Relaxed structures from a DFT study of Fe on Ga's site at the threading edge (a-type) dislocation in GaN (P63mc)

They can include metastable forms and reference structures, such as a clean host or a free molecule. Learned potentials proposed many of the starting structures, and made any amorphous part.

The defect in the dipole's cell (FeGa339N340, net moment 3 μB), relaxed in r2SCAN:
680
Lattice="27.1054 0 -0.0001 1.511 27.6512 -0.0001 0 0 10.3674" pbc="T T T"
Ga 12.82 1.767 -0.001
Ga 26.248 1.752 -0.001
Ga 2.556 1.932 -0.001
Ga 9.427 1.944 -0.001
Ga 4.122 4.733 0
Ga 7.867 4.751 0.001
Ga 17.972 9.803 0.001
Ga 21.074 9.768 0
Ga 24.166 9.847 0
Ga 14.91 9.945 0.001
Ga 27.195 10.044 -0.001
Ga 11.895 10.133 0.001
Ga 19.518 12.536 0
Ga 22.58 12.558 -0.001
Ga 16.496 12.693 0.001
Ga 13.502 12.899 0.001
Ga 10.527 13.127 0
Ga 7.514 13.289 -0.001
Ga 18.055 15.42 0
Ga 15.082 15.668 0.002
Ga 12.083 15.867 0.003
Ga 2.892 15.976 0.001
Ga 9.047 16.017 0.003
Ga 5.967 16.058 0.001
Ga 16.742 18.419 0.007
Ga 13.708 18.608 0.005
Ga 1.262 18.686 0.002
Ga 10.628 18.748 0.004
Ga 4.373 18.797 0.002
Ga 7.507 18.817 0.003
Ga 18.888 21.105 0.008
Ga 23.173 21.129 0.007
Ga 15.592 21.287 0.001
Ga 12.348 21.447 0.001
Ga 2.646 21.488 0
Ga 9.121 21.541 0.001
Ga 5.89 21.557 0
Ga 21.035 23.707 0.002
Ga 17.536 23.892 0.004
Ga 24.534 23.911 0.007
Ga 14.15 24.074 0.001
Ga 27.941 24.098 0.001
Ga 4.194 24.24 -0.001
Ga 10.812 24.224 0
Ga 7.507 24.282 0
Ga 19.346 26.496 -0.001
Ga 22.719 26.498 -0.001
Ga 15.944 26.659 0.002
Ga 26.137 26.664 0.002
Ga 2.44 26.839 0.001
Ga 12.556 26.835 0.001
Ga 5.834 26.99 -0.001
Ga 9.177 26.989 -0.001
N 17.974 9.81 1.946
N 21.077 9.772 1.944
N 24.172 9.852 1.943
N 14.905 9.957 1.948
N 11.877 10.148 1.946
N 27.212 10.052 1.942
N 3.035 10.378 1.923
N 8.943 10.421 1.925
N 5.988 10.652 1.901
N 19.521 12.545 1.935
N 22.574 12.568 1.933
N 16.504 12.708 1.942
N 25.582 12.771 1.937
N 13.51 12.92 1.946
N 1.434 13.07 1.936
N 10.533 13.14 1.939
N 4.437 13.297 1.929
N 7.526 13.318 1.931
N 21.029 15.254 1.913
N 18.054 15.433 1.933
N 24.02 15.458 1.926
N 15.088 15.691 1.946
N 26.968 15.786 1.939
N 12.091 15.884 1.945
N 2.883 15.994 1.939
N 9.059 16.035 1.942
N 5.969 16.072 1.94
N 19.601 18.108 1.908
N 22.445 18.054 1.877
N 16.712 18.445 1.944
N 25.341 18.5 1.935
N 13.697 18.624 1.947
N 1.273 18.698 1.943
N 4.378 18.803 1.946
N 7.51 18.822 1.947
N 10.628 18.759 1.948
N 23.393 21.225 1.911
N 26.549 21.34 1.948
N 19.519 1.533 1.964
N 16.19 1.589 1.965
N 22.858 1.576 1.965
N 12.819 1.743 1.965
N 26.252 1.726 1.964
N 2.561 1.907 1.967
N 9.423 1.922 1.968
N 5.996 2.084 1.974
N 17.879 4.278 1.959
N 21.164 4.263 1.959
N 24.474 4.333 1.96
N 14.584 4.371 1.961
N 0.732 4.493 1.963
N 11.242 4.534 1.964
N 4.169 4.706 1.972
N 7.819 4.725 1.973
N 19.523 7.006 1.953
N 22.734 7.027 1.953
N 16.32 7.072 1.954
N 25.957 7.141 1.953
N 13.119 7.214 1.956
N 2.094 7.36 1.952
N 9.892 7.414 1.953
N 5.212 7.797 1.951
N 6.78 7.808 1.952
N 18.737 21.116 1.952
N 15.543 21.293 1.954
N 12.336 21.444 1.955
N 2.666 21.482 1.953
N 5.896 21.549 1.954
N 9.121 21.535 1.955
N 21.026 23.657 1.981
N 17.53 23.868 1.971
N 24.553 23.913 1.97
N 14.147 24.055 1.963
N 27.95 24.078 1.961
N 4.196 24.22 1.961
N 10.814 24.207 1.962
N 7.508 24.265 1.961
N 19.349 26.466 1.97
N 22.713 26.468 1.97
N 15.945 26.631 1.967
N 26.141 26.64 1.966
N 2.442 26.811 1.964
N 12.558 26.81 1.965
N 5.831 26.964 1.966
N 9.182 26.964 1.967
Ga 17.848 0.676 2.592
Ga 21.192 0.676 2.591
Ga 14.473 0.823 2.592
Ga 24.586 0.825 2.593
Ga 0.888 0.998 2.593
Ga 11.086 1 2.593
Ga 4.308 1.168 2.591
Ga 7.681 1.169 2.591
Ga 16.215 3.438 2.591
Ga 19.519 3.381 2.591
Ga 22.831 3.422 2.591
Ga 12.88 3.586 2.592
Ga 26.187 3.564 2.592
Ga 2.484 3.749 2.596
Ga 9.499 3.767 2.596
Ga 5.996 3.964 2.597
Ga 17.906 6.121 2.592
Ga 21.135 6.105 2.592
Ga 14.683 6.216 2.592
Ga 24.375 6.174 2.591
Ga 0.531 6.33 2.59
Ga 11.448 6.377 2.591
Ga 3.82 6.53 2.591
Ga 8.174 6.553 2.593
Ga 19.518 8.843 2.594
Ga 16.398 8.913 2.595
Ga 22.651 8.864 2.593
Ga 25.759 8.977 2.594
Ga 13.322 9.058 2.595
Ga 1.702 9.186 2.596
Ga 10.291 9.248 2.596
Ga 4.611 9.555 2.589
Ga 7.378 9.572 2.589
Ga 17.974 11.64 2.594
Ga 21.057 11.599 2.592
Ga 24.134 11.682 2.592
Ga 14.945 11.801 2.594
Ga 27.153 11.894 2.591
Ga 11.946 12 2.593
Ga 3.006 12.2 2.591
Ga 8.973 12.243 2.592
Ga 5.987 12.409 2.591
Ga 19.504 14.356 2.591
Ga 22.576 14.381 2.586
Ga 16.502 14.542 2.592
Ga 25.583 14.601 2.588
Ga 13.527 14.769 2.593
Ga 1.434 14.902 2.59
Ga 10.531 14.972 2.593
Ga 4.444 15.101 2.593
Ga 7.507 15.122 2.594
Ga 21.026 17.035 2.578
Ga 18.069 17.251 2.588
Ga 24.002 17.273 2.58
Ga 15.143 17.537 2.595
Ga 26.922 17.625 2.589
Ga 12.123 17.722 2.593
Ga 2.852 17.817 2.592
Ga 5.949 17.893 2.593
Ga 9.055 17.859 2.593
Fe 22.377 19.802 2.604
Ga 20.04 19.866 2.562
Ga 17.05 20.262 2.585
Ga 25.04 20.325 2.585
Ga 13.888 20.454 2.587
Ga 28.203 20.521 2.586
Ga 4.3 20.63 2.589
Ga 10.703 20.589 2.589
Ga 7.505 20.651 2.59
Ga 19.187 22.917 2.599
Ga 22.885 22.951 2.595
Ga 15.776 23.117 2.59
Ga 26.304 23.16 2.585
Ga 2.556 23.311 2.588
Ga 12.441 23.277 2.589
Ga 5.863 23.383 2.59
Ga 9.147 23.37 2.59
Ga 21.03 25.556 2.59
Ga 17.605 25.712 2.591
Ga 24.472 25.738 2.592
Ga 14.21 25.892 2.592
Ga 27.883 25.91 2.591
Ga 10.839 26.049 2.591
Ga 4.166 26.06 2.591
Ga 7.507 26.108 2.59
N 17.91 6.126 4.545
N 21.128 6.112 4.545
N 14.708 6.216 4.544
N 24.35 6.179 4.543
N 0.449 6.322 4.54
N 11.533 6.364 4.542
N 3.563 6.489 4.521
N 8.437 6.51 4.522
N 19.515 8.839 4.538
N 16.401 8.904 4.538
N 22.644 8.859 4.537
N 13.34 9.042 4.538
N 25.743 8.966 4.535
N 1.663 9.166 4.531
N 10.332 9.224 4.533
N 4.539 9.539 4.501
N 7.453 9.556 4.502
N 17.965 11.627 4.533
N 21.055 11.589 4.531
N 24.141 11.669 4.53
N 14.937 11.782 4.536
N 27.159 11.879 4.531
N 11.942 11.979 4.537
N 3.003 12.194 4.522
N 8.979 12.236 4.525
N 5.989 12.373 4.512
N 19.495 14.341 4.522
N 22.587 14.364 4.518
N 16.491 14.525 4.531
N 25.59 14.593 4.526
N 13.518 14.748 4.538
N 1.442 14.89 4.529
N 10.524 14.96 4.534
N 4.451 15.084 4.528
N 7.5 15.105 4.529
N 21.027 17.005 4.493
N 18.077 17.24 4.515
N 23.986 17.282 4.51
N 15.151 17.52 4.54
N 26.915 17.611 4.531
N 12.123 17.71 4.54
N 2.852 17.808 4.536
N 9.05 17.85 4.538
N 5.947 17.887 4.537
N 20.204 19.858 4.544
N 21.8 19.866 4.525
N 17.133 20.254 4.544
N 24.945 20.312 4.546
N 13.911 20.452 4.548
N 28.175 20.523 4.545
N 4.292 20.635 4.545
N 10.707 20.59 4.547
N 7.503 20.656 4.546
N 17.845 0.699 4.559
N 21.195 0.7 4.559
N 14.471 0.849 4.556
N 24.585 0.853 4.556
N 0.887 1.028 4.557
N 11.086 1.026 4.558
N 4.313 1.202 4.562
N 7.676 1.201 4.562
N 19.518 3.397 4.552
N 22.829 3.442 4.552
N 16.216 3.454 4.553
N 12.888 3.601 4.553
N 26.178 3.583 4.553
N 2.471 3.764 4.56
N 9.512 3.778 4.561
N 5.996 4.024 4.573
N 19.209 22.94 4.571
N 22.853 22.965 4.566
N 15.788 23.13 4.559
N 26.294 23.174 4.555
N 2.552 23.33 4.552
N 12.443 23.292 4.554
N 5.862 23.4 4.551
N 9.147 23.385 4.552
N 21.031 25.582 4.567
N 17.606 25.74 4.559
N 24.466 25.759 4.56
N 14.21 25.917 4.557
N 27.881 25.94 4.556
N 4.169 26.089 4.556
N 7.506 26.131 4.556
N 10.835 26.075 4.557
Ga 4.885 7.715 5.085
Ga 7.111 7.731 5.087
Ga 16.188 1.613 5.183
Ga 19.52 1.555 5.182
Ga 22.86 1.603 5.183
Ga 12.82 1.767 5.183
Ga 26.248 1.752 5.183
Ga 2.556 1.932 5.183
Ga 9.427 1.944 5.183
Ga 5.996 2.118 5.18
Ga 17.88 4.292 5.181
Ga 21.162 4.279 5.181
Ga 14.59 4.385 5.18
Ga 24.466 4.352 5.18
Ga 0.712 4.507 5.177
Ga 11.262 4.544 5.177
Ga 4.122 4.733 5.184
Ga 7.867 4.752 5.184
Ga 19.521 7.011 5.182
Ga 22.72 7.032 5.181
Ga 16.332 7.074 5.181
Ga 25.912 7.144 5.179
Ga 13.165 7.21 5.179
Ga 1.947 7.351 5.179
Ga 10.042 7.401 5.18
Ga 17.972 9.803 5.185
Ga 21.074 9.768 5.184
Ga 24.166 9.847 5.184
Ga 14.909 9.944 5.184
Ga 27.195 10.044 5.183
Ga 11.895 10.133 5.184
Ga 3.012 10.376 5.178
Ga 8.968 10.418 5.179
Ga 5.99 10.576 5.167
Ga 19.517 12.536 5.186
Ga 22.58 12.559 5.184
Ga 16.495 12.692 5.184
Ga 25.588 12.763 5.182
Ga 13.501 12.899 5.184
Ga 1.443 13.059 5.181
Ga 10.527 13.127 5.184
Ga 4.451 13.268 5.182
Ga 7.514 13.289 5.183
Ga 21.036 15.247 5.183
Ga 18.051 15.418 5.184
Ga 24.017 15.462 5.18
Ga 15.081 15.667 5.185
Ga 26.976 15.77 5.181
Ga 12.082 15.866 5.187
Ga 2.892 15.976 5.184
Ga 9.047 16.017 5.186
Ga 5.967 16.058 5.185
Ga 19.637 18.085 5.187
Ga 22.409 18.111 5.168
Ga 16.735 18.42 5.191
Ga 25.32 18.481 5.181
Ga 13.705 18.608 5.189
Ga 1.263 18.686 5.185
Ga 10.626 18.749 5.187
Ga 4.373 18.797 5.185
Ga 7.506 18.817 5.186
Ga 18.832 21.117 5.192
Ga 23.201 21.128 5.157
Ga 15.579 21.287 5.183
Ga 26.499 21.337 5.185
Ga 12.344 21.447 5.184
Ga 2.651 21.489 5.183
Ga 9.12 21.541 5.184
Ga 5.891 21.557 5.184
Ga 21.032 23.702 5.194
Ga 17.531 23.899 5.191
Ga 24.54 23.915 5.188
Ga 14.148 24.076 5.185
Ga 27.944 24.101 5.184
Ga 4.195 24.241 5.183
Ga 10.811 24.225 5.184
Ga 7.507 24.282 5.183
Ga 19.346 26.495 5.184
Ga 22.719 26.497 5.184
Ga 15.943 26.66 5.185
Ga 26.138 26.666 5.186
Ga 2.441 26.84 5.184
Ga 12.555 26.836 5.184
Ga 5.834 26.991 5.183
Ga 9.177 26.989 5.183
N 19.52 1.532 7.147
N 16.191 1.588 7.149
N 22.857 1.575 7.148
N 12.818 1.745 7.148
N 26.251 1.725 7.148
N 17.88 4.278 7.143
N 21.164 4.263 7.143
N 24.473 4.333 7.144
N 14.584 4.371 7.145
N 0.732 4.493 7.147
N 11.242 4.535 7.148
N 19.523 7.007 7.137
N 22.734 7.027 7.137
N 16.321 7.073 7.138
N 25.956 7.142 7.137
N 13.119 7.213 7.14
N 2.094 7.36 7.135
N 9.892 7.414 7.137
N 5.211 7.797 7.135
N 6.78 7.808 7.136
N 17.976 9.812 7.13
N 21.077 9.774 7.128
N 24.171 9.855 7.127
N 14.905 9.956 7.131
N 11.877 10.148 7.13
N 27.211 10.053 7.126
N 3.035 10.378 7.107
N 8.943 10.421 7.108
N 5.988 10.652 7.084
N 19.524 12.554 7.12
N 22.573 12.576 7.117
N 16.503 12.705 7.126
N 25.581 12.773 7.121
N 13.509 12.919 7.129
N 1.435 13.069 7.12
N 10.533 13.139 7.123
N 4.437 13.296 7.113
N 7.526 13.317 7.114
N 21.035 15.283 7.1
N 18.047 15.427 7.116
N 24.02 15.467 7.11
N 15.085 15.687 7.129
N 26.971 15.785 7.122
N 12.089 15.883 7.128
N 2.884 15.993 7.123
N 9.058 16.034 7.125
N 5.969 16.071 7.124
N 19.57 18.105 7.095
N 22.483 18.119 7.08
N 16.696 18.444 7.129
N 25.359 18.499 7.117
N 13.688 18.624 7.131
N 1.28 18.697 7.126
N 4.38 18.803 7.129
N 7.51 18.822 7.131
N 10.625 18.759 7.131
N 18.587 21.158 7.121
N 23.459 21.175 7.096
N 15.497 21.299 7.136
N 26.575 21.343 7.135
N 12.32 21.447 7.137
N 2.674 21.483 7.136
N 9.116 21.536 7.138
N 5.898 21.55 7.137
N 14.14 24.061 7.147
N 27.953 24.081 7.145
N 4.197 24.221 7.144
N 10.811 24.209 7.145
N 7.508 24.266 7.145
N 26.14 26.636 7.15
N 2.442 26.812 7.148
N 12.556 26.812 7.148
N 2.561 1.908 7.151
N 9.422 1.923 7.151
N 5.995 2.085 7.158
N 4.169 4.706 7.155
N 7.818 4.726 7.157
N 21.027 23.643 7.167
N 17.516 23.886 7.156
N 24.555 23.901 7.152
N 19.349 26.464 7.155
N 22.713 26.463 7.154
N 15.942 26.636 7.15
N 5.831 26.965 7.15
N 9.181 26.965 7.15
Ga 21.035 17.081 7.749
Ga 19.914 19.933 7.671
Ga 22.142 19.946 7.656
Ga 17.85 0.675 7.775
Ga 21.192 0.673 7.775
Ga 14.472 0.826 7.776
Ga 24.585 0.823 7.776
Ga 0.888 0.998 7.777
Ga 11.085 1.002 7.777
Ga 4.308 1.168 7.775
Ga 7.681 1.17 7.775
Ga 16.216 3.438 7.775
Ga 19.52 3.381 7.775
Ga 22.831 3.422 7.775
Ga 12.88 3.587 7.776
Ga 26.187 3.563 7.776
Ga 2.484 3.749 7.78
Ga 9.498 3.768 7.78
Ga 5.995 3.965 7.78
Ga 17.907 6.121 7.776
Ga 21.135 6.105 7.775
Ga 14.684 6.216 7.775
Ga 24.375 6.174 7.775
Ga 0.53 6.33 7.774
Ga 11.448 6.377 7.774
Ga 3.819 6.53 7.775
Ga 8.174 6.553 7.777
Ga 19.518 8.845 7.777
Ga 16.399 8.914 7.779
Ga 22.65 8.865 7.777
Ga 25.759 8.978 7.778
Ga 13.322 9.058 7.779
Ga 1.701 9.186 7.779
Ga 10.291 9.248 7.78
Ga 4.611 9.554 7.773
Ga 7.378 9.571 7.773
Ga 17.977 11.644 7.778
Ga 21.057 11.603 7.775
Ga 24.132 11.686 7.775
Ga 14.944 11.799 7.778
Ga 27.152 11.895 7.774
Ga 11.946 11.999 7.777
Ga 3.006 12.199 7.775
Ga 8.973 12.242 7.776
Ga 5.987 12.408 7.775
Ga 19.51 14.37 7.773
Ga 22.575 14.391 7.771
Ga 16.498 14.537 7.776
Ga 25.582 14.605 7.771
Ga 13.525 14.767 7.777
Ga 1.435 14.901 7.774
Ga 10.53 14.971 7.777
Ga 4.445 15.1 7.777
Ga 7.506 15.122 7.778
Ga 18.057 17.244 7.774
Ga 24.012 17.286 7.76
Ga 15.133 17.534 7.778
Ga 26.931 17.622 7.773
Ga 12.117 17.72 7.777
Ga 2.857 17.815 7.776
Ga 5.95 17.893 7.776
Ga 9.053 17.858 7.777
Ga 16.988 20.265 7.782
Ga 25.071 20.316 7.768
Ga 13.864 20.455 7.773
Ga 28.216 20.52 7.773
Ga 4.304 20.63 7.773
Ga 10.695 20.589 7.774
Ga 7.504 20.651 7.774
Ga 19.163 22.914 7.779
Ga 22.903 22.927 7.77
Ga 15.767 23.12 7.77
Ga 26.312 23.158 7.771
Ga 2.558 23.311 7.772
Ga 12.437 23.278 7.773
Ga 5.863 23.383 7.773
Ga 9.146 23.371 7.774
Ga 21.031 25.548 7.773
Ga 17.601 25.72 7.777
Ga 24.47 25.73 7.776
Ga 14.208 25.895 7.776
Ga 27.884 25.911 7.775
Ga 4.167 26.06 7.774
Ga 7.506 26.109 7.774
Ga 10.838 26.05 7.775
N 17.845 0.7 9.742
N 21.195 0.701 9.742
N 14.472 0.848 9.741
N 24.584 0.851 9.74
N 0.887 1.027 9.741
N 11.086 1.025 9.742
N 4.313 1.202 9.746
N 7.676 1.201 9.746
N 19.518 3.397 9.736
N 22.829 3.442 9.736
N 16.216 3.454 9.736
N 12.888 3.601 9.737
N 26.178 3.583 9.736
N 2.471 3.763 9.744
N 9.512 3.778 9.745
N 17.91 6.126 9.729
N 21.128 6.112 9.728
N 14.708 6.216 9.728
N 24.35 6.179 9.727
N 0.45 6.321 9.724
N 11.533 6.364 9.725
N 3.563 6.489 9.705
N 8.437 6.51 9.706
N 19.515 8.839 9.722
N 16.401 8.904 9.722
N 22.644 8.859 9.72
N 13.34 9.042 9.721
N 25.743 8.966 9.718
N 1.663 9.166 9.714
N 10.333 9.224 9.717
N 4.539 9.539 9.685
N 7.453 9.556 9.686
N 17.965 11.627 9.716
N 21.056 11.588 9.714
N 24.142 11.668 9.713
N 14.937 11.783 9.72
N 27.159 11.879 9.715
N 11.943 11.98 9.72
N 3.003 12.194 9.706
N 8.979 12.236 9.708
N 5.989 12.373 9.695
N 19.496 14.34 9.703
N 22.588 14.362 9.701
N 16.494 14.526 9.716
N 25.59 14.593 9.709
N 13.519 14.749 9.722
N 1.442 14.89 9.713
N 10.524 14.96 9.718
N 4.451 15.085 9.712
N 7.5 15.106 9.713
N 21.033 17 9.663
N 18.087 17.243 9.704
N 23.99 17.281 9.688
N 15.155 17.52 9.723
N 26.914 17.612 9.717
N 12.125 17.711 9.725
N 2.851 17.808 9.72
N 9.051 17.85 9.723
N 5.947 17.887 9.721
N 20.257 19.849 9.718
N 21.82 19.855 9.696
N 17.154 20.254 9.742
N 24.918 20.305 9.726
N 13.917 20.453 9.735
N 28.168 20.523 9.732
N 4.289 20.635 9.73
N 10.709 20.591 9.732
N 7.503 20.656 9.73
N 22.848 22.961 9.738
N 15.79 23.129 9.741
N 26.289 23.171 9.739
N 2.551 23.33 9.736
N 12.444 23.292 9.738
N 5.861 23.399 9.735
N 9.147 23.385 9.736
N 21.031 25.585 9.749
N 17.607 25.737 9.745
N 24.464 25.756 9.743
N 14.211 25.916 9.741
N 27.88 25.938 9.74
N 4.169 26.089 9.74
N 7.506 26.131 9.739
N 10.836 26.074 9.741
N 5.996 4.024 9.757
N 19.215 22.936 9.752
Ga 4.885 7.715 10.269
Ga 7.111 7.731 10.271
Ga 22.411 18.103 10.345
Ga 16.188 1.613 10.366
Ga 19.52 1.555 10.366
Ga 22.86 1.603 10.366
Ga 5.996 2.118 10.364
Ga 17.88 4.292 10.365
Ga 21.162 4.279 10.365
Ga 14.59 4.385 10.363
Ga 24.467 4.352 10.363
Ga 0.712 4.507 10.361
Ga 11.262 4.544 10.361
Ga 19.521 7.011 10.365
Ga 22.72 7.032 10.364
Ga 16.332 7.074 10.365
Ga 25.912 7.143 10.362
Ga 13.165 7.21 10.362
Ga 1.947 7.351 10.362
Ga 10.042 7.401 10.363
Ga 3.012 10.376 10.362
Ga 8.968 10.418 10.363
Ga 5.99 10.576 10.351
Ga 25.588 12.763 10.365
Ga 1.443 13.059 10.365
Ga 4.451 13.268 10.366
Ga 21.037 15.247 10.36
Ga 24.017 15.462 10.361
Ga 26.976 15.77 10.365
Ga 19.656 18.091 10.357
Ga 25.316 18.48 10.365
Ga 26.481 21.332 10.363
